Relaxed structures from a DFT study of interstitial N at the Σ3 (112)[1-10] symmetric tilt grain boundary in CsCl-type RhAl

They can include metastable forms and reference structures, such as a clean host or a free molecule. Learned potentials proposed many of the starting structures, and made any amorphous part.

A slab (Al96NRh96), relaxed in r2SCAN with the first 24 atoms held:
193
Lattice="8.4246 5.159 0 -8.4246 5.159 0 0 0 41.01" pbc="T T F"
Rh -4.213 4.344 18.525
Rh 0 4.344 18.525
Rh 4.213 4.344 18.525
Rh 0 9.503 18.525
Al 0 1.785 18.557
Al -4.212 6.944 18.557
Al 0 6.944 18.557
Al 4.212 6.944 18.557
Rh -2.107 2.648 19.896
Rh 2.106 2.648 19.896
Al -6.319 5.22 19.896
Al -2.106 5.22 19.896
Al 2.106 5.22 19.896
Al 6.318 5.22 19.896
Rh -2.106 7.807 19.896
Rh 2.106 7.807 19.896
Al 0 1.784 21.236
Al -4.212 6.943 21.236
Al 0 6.943 21.236
Al 4.212 6.943 21.236
Rh -4.213 4.344 21.27
Rh 0 4.344 21.27
Rh 4.213 4.344 21.27
Rh 0 9.503 21.27
Al -4.218 3.42 6.513
Al -0.005 3.42 6.513
Al 4.207 3.42 6.513
Al -0.005 8.579 6.513
Rh -0.006 0.83 6.588
Rh -4.218 5.989 6.588
Rh -0.005 5.989 6.588
Rh 4.207 5.989 6.588
Al -2.112 1.672 7.526
Al 2.1 1.672 7.526
Al -2.112 6.831 7.526
Al 2.1 6.831 7.526
Rh -6.324 4.228 7.651
Rh -2.112 4.228 7.651
Rh 2.101 4.228 7.651
Rh 6.313 4.228 7.651
Rh -0.007 2.566 8.915
Al -4.219 5.151 8.858
Al -0.007 5.151 8.858
Al 4.205 5.151 8.858
Rh -4.22 7.725 8.915
Rh -0.007 7.725 8.915
Rh 4.205 7.725 8.915
Al -0.007 10.31 8.858
Al -2.113 3.438 10.038
Al 2.099 3.438 10.038
Al -2.113 8.597 10.038
Al 2.099 8.597 10.038
Rh -6.325 6.021 10.101
Rh -2.113 6.021 10.101
Rh 2.099 6.021 10.101
Rh 6.312 6.021 10.101
Al -0.006 1.72 11.295
Rh -4.219 4.299 11.304
Rh -0.006 4.299 11.304
Rh 4.206 4.299 11.304
Al -4.218 6.879 11.295
Al -0.006 6.879 11.295
Al 4.206 6.879 11.295
Rh -0.006 9.458 11.304
Rh -2.112 2.598 12.522
Rh 2.1 2.598 12.522
Al -6.324 5.17 12.501
Al -2.111 5.17 12.501
Al 2.101 5.17 12.501
Al 6.313 5.17 12.501
Rh -2.112 7.757 12.522
Rh 2.1 7.757 12.522
Rh -0.004 0.873 13.721
Al -4.217 3.46 13.721
Al -0.004 3.46 13.721
Al 4.208 3.46 13.721
Rh -4.217 6.032 13.721
Rh -0.004 6.032 13.722
Rh 4.208 6.031 13.721
Al -0.004 8.619 13.721
Al -2.109 1.742 14.948
Al 2.103 1.742 14.948
Rh -6.322 4.328 14.946
Rh -2.109 4.328 14.946
Rh 2.103 4.328 14.945
Rh 6.315 4.328 14.946
Al -2.11 6.901 14.948
Al 2.103 6.901 14.948
Rh -4.215 2.606 16.123
Rh -0.002 2.606 16.123
Rh 4.21 2.606 16.123
Rh -0.002 7.765 16.123
Al -0.002 0.033 16.169
Al -4.215 5.191 16.169
Al -0.002 5.191 16.169
Al 4.21 5.191 16.169
Al -2.107 3.476 17.414
Al 2.105 3.475 17.414
Rh -6.32 6.069 17.387
Rh -2.107 6.069 17.387
Rh 2.105 6.069 17.387
Rh 6.317 6.069 17.387
Al -2.107 8.634 17.413
Al 2.105 8.634 17.414
Al -2.107 3.475 22.377
Al 2.105 3.475 22.377
Rh -6.32 6.069 22.407
Rh -2.108 6.069 22.406
Rh 2.105 6.069 22.407
Rh 6.317 6.069 22.406
Al -2.107 8.634 22.377
Al 2.105 8.634 22.377
Al -0.003 0.033 23.625
Al -4.215 5.192 23.624
Al -0.003 5.192 23.625
Al 4.209 5.192 23.625
Rh -4.215 2.607 23.672
Rh -0.003 2.607 23.671
Rh 4.21 2.607 23.671
Rh -0.003 7.766 23.672
Al -2.11 1.741 24.84
Al 2.102 1.74 24.841
Al -2.11 6.9 24.84
Al 2.102 6.9 24.842
Rh -6.322 4.325 24.851
Rh -2.11 4.325 24.85
Rh 2.102 4.324 24.851
Rh 6.314 4.325 24.851
Rh -0.005 0.878 26.07
Al -4.218 3.463 26.075
Al -0.006 3.462 26.073
Al 4.208 3.462 26.074
Rh -4.218 6.037 26.07
Rh -0.006 6.036 26.071
Rh 4.207 6.036 26.071
Al -0.004 8.622 26.075
Rh -2.114 2.593 27.28
Rh 2.099 2.591 27.282
Al -6.325 5.173 27.284
Al -2.114 5.173 27.281
Al 2.099 5.172 27.279
Al 6.314 5.173 27.282
Rh -2.111 7.752 27.28
Rh 2.1 7.753 27.282
Al -0.009 1.728 28.508
Rh -4.224 4.317 28.49
Rh -0.009 4.315 28.487
Rh 4.206 4.315 28.487
Al -4.219 6.887 28.508
Al -0.008 6.888 28.509
Al 4.205 6.888 28.509
Rh -0.004 9.475 28.49
Al -2.118 3.438 29.712
Al 2.097 3.438 29.709
Rh -6.328 6.018 29.713
Rh -2.117 6.016 29.703
Rh 2.097 6.015 29.696
Rh 6.312 6.016 29.703
Al -2.112 8.597 29.712
Al 2.098 8.598 29.727
Rh -0.012 2.587 30.902
Rh 4.205 2.587 30.901
Rh -0.01 7.739 30.906
Rh 4.203 7.738 30.907
Al -4.228 5.156 30.973
Al -0.012 5.158 30.966
Al 4.206 5.157 30.966
Al 8.421 5.157 30.974
Rh -6.328 4.277 32.124
Rh -2.129 4.284 32.094
Rh 2.096 4.256 32.094
Rh 6.32 4.284 32.094
Al 2.096 6.853 32.135
Al -2.112 1.708 32.151
Al 2.096 1.696 32.167
Al -2.119 6.867 32.15
Rh -0.006 0.788 33.346
Rh -4.223 5.949 33.344
Rh -0.012 5.929 33.345
Rh 4.204 5.93 33.346
Al -4.232 3.37 33.482
Al -0.007 3.394 33.465
Al 4.202 3.396 33.462
Al 0 8.527 33.48
Rh -2.126 2.56 34.418
Rh 2.096 7.613 34.417
Rh -2.106 7.719 34.418
Rh 2.1 2.504 34.511
Al -2.098 5.141 34.49
Al 2.095 5.072 34.507
Al 6.292 5.142 34.49
Al -6.328 4.91 34.628
N -6.32 6.357 35.754
